Relaxed crystal structures

Zr2NCl (P-3m1), relaxed in r2SCAN+rVV10:
{"group": "P-3m1", "cell": {"a": 3.359, "c": 14.072}, "sites": [["Zr", "2d", "1/3", "2/3", 0.096], ["N", "2c", 0, 0, 0.1825], ["Zr", "2d", "1/3", "2/3", 0.7354], ["Cl", "2d", "1/3", "2/3", 0.3916]]}

ZrCl (P-43m), relaxed in r2SCAN+rVV10:
{"group": "P-43m", "cell": {"a": 5.32}, "sites": [["Zr", "4e", 0.1996, 0.1996, 0.1996], ["Cl", "4e", 0.71, 0.71, 0.71]]}
